Relaxed surfaces of Ag2CdSnSe4 (I-4)

Miller indices refer to the conventional cell with roughly a = 6.1 Å, c = 11.8 Å. A slab's termination, or an adsorbate's site, needn't be the most stable one. Unless it was free, the lattice is the bulk crystal's, which may come from another functional.

A (101) slab (6 Ag, 3 Cd, 12 Se and 3 Sn atoms), relaxed in r2SCAN+rVV10 with the first 10 atoms held:
24
Lattice="6.1034 0 0 -3.0517 6.6608 0 0 0 29.9553" pbc="T T F"
Se 1.476 5.871 11.905
Ag 3.052 3.864 12.625
Se 1.492 1.851 13.359
Ag 0 6.496 13.981
Se -1.476 4.442 14.677
Sn 0 2.466 15.338
Se 4.611 0.498 15.984
Cd 3.052 5.098 16.694
Se 1.476 3.075 17.33
Ag 3.052 1.068 18.05
Se 1.032 4.61 7.632
Ag 2.938 6.07 8.249
Ag 2.74 3.242 8.942
Se 1.721 0.733 9.25
Sn 0.03 5.287 9.885
Se -1.444 3.304 10.581
Cd 0.044 1.194 11.296
Se -1.534 5.694 18.735
Ag 0.252 3.924 19.582
Se 4.827 1.76 19.865
Sn 3.133 6.404 20.772
Cd 2.77 2.268 21.365
Se 1.614 4.575 21.647
Se 1.567 0.405 22.641

A (101) slab (12 Ag, 6 Cd, 24 Se and 6 Sn atoms), relaxed in r2SCAN+rVV10 with the first 22 atoms held:
48
Lattice="6.1034 0 0 0 13.3215 0 0 0 30.6754" pbc="T T F"
Se 1.476 5.871 11.905
Se 4.528 12.532 11.905
Ag 3.052 3.864 12.625
Ag 0 10.525 12.625
Se 1.492 1.851 13.359
Se 4.544 8.511 13.359
Ag 0 6.496 13.981
Ag 3.052 13.157 13.981
Se 4.627 4.442 14.677
Se 1.575 11.103 14.677
Sn 0 2.466 15.338
Sn 3.052 9.127 15.338
Se 4.611 0.498 15.984
Se 1.559 7.158 15.984
Cd 3.052 5.098 16.694
Cd 0 11.758 16.694
Se 1.476 3.075 17.33
Se 4.528 9.736 17.33
Ag 3.052 1.068 18.05
Ag 0 7.729 18.05
Se 4.544 5.715 18.784
Se 1.492 12.376 18.784
Se 1.185 4.507 7.716
Se 4.214 11.103 7.771
Ag 0.006 12.556 8.396
Ag 2.926 3.477 9.111
Se 4.609 7.142 9.105
Se 1.837 0.695 9.229
Ag 5.723 9.5 9.158
Sn 0.094 5.27 9.785
Sn 3.068 11.857 9.891
Se 1.638 9.882 10.685
Se 4.783 3.306 10.757
Cd 0.086 1.127 11.153
Cd 3.168 7.735 11.162
Ag 0.263 3.931 19.465
Ag 3.334 10.658 19.537
Se 1.833 8.413 19.879
Se 4.722 1.806 19.96
Sn 6.056 13.057 20.692
Sn 3.075 6.327 20.775
Cd 2.618 2.349 21.332
Cd 5.926 8.321 21.368
Se 4.979 10.919 21.607
Se 1.436 4.611 21.684
Ag 2.901 12.143 22.125
Se 1.267 0.573 22.731
Se 4.353 7.045 22.816

A (103) slab (8 Ag, 4 Cd, 16 Se and 4 Sn atoms), relaxed in r2SCAN+rVV10 with the first 12 atoms held:
32
Lattice="6.1034 0 0 -3.0517 10.9027 0 0 0 27.2385" pbc="T T F"
Ag 0 2.26 11.343
Se 4.544 4.318 11.806
Ag 0 6.43 12.172
Se -1.575 8.529 12.545
Cd 0 10.6 13
Se 1.559 1.838 13.41
Sn 3.052 3.868 13.829
Se 1.575 5.91 14.239
Ag 3.052 8.038 14.657
Se 1.492 10.096 15.121
Ag 0 1.305 15.486
Se 4.528 3.404 15.86
Se -1.324 4.888 7.61
Sn 5.386 2.436 8.214
Se -1.812 9.342 8.298
Ag -0.574 7.114 8.638
Se 1.646 2.664 9.296
Ag 2.668 0.281 9.366
Cd 3.072 4.878 9.567
Se 1.554 6.923 10.135
Sn 3.086 8.937 10.452
Se 4.682 0.082 10.989
Cd 0.318 5.162 16.412
Se -1.259 7.493 16.597
Sn -0.071 9.699 17.086
Se 1.78 1.012 17.438
Ag 2.965 8.241 18.002
Ag 3.162 3.272 18.145
Cd 5.623 0.914 18.746
Se 1.026 4.607 18.855
Se 1.308 9.576 19.264
Se -0.784 3.282 19.733

A (110) slab (6 Ag, 3 Cd, 12 Se and 3 Sn atoms), relaxed in r2SCAN+rVV10 with the first 8 atoms held:
24
Lattice="7.3266 0 0 -2.2422 6.9751 0 0 0 25.2593" pbc="T T F"
Ag 0 0 11.527
Se 0.131 2.648 11.538
Sn 2.542 3.488 11.527
Se 2.604 6.04 11.516
Se 3.724 2.64 13.626
Cd 3.663 0 13.685
Ag -1.121 3.488 13.685
Se -1.074 6.11 13.744
Se 2.782 6.116 6.808
Se -0.1 2.654 7.157
Ag 2.108 3.845 7.851
Sn 6.838 0.329 8.078
Ag 1.891 6.944 9.133
Se -0.771 6.313 9.349
Se 3.797 2.649 9.449
Cd -1.081 3.702 9.428
Se 2.733 5.981 15.748
Se 0.154 2.583 15.795
Sn 0 0.035 15.858
Ag 2.805 3.241 16.111
Ag 3.506 0.503 17.24
Cd 5.686 3.593 17.439
Se -1.011 6.142 17.858
Se 3.59 2.69 18.485
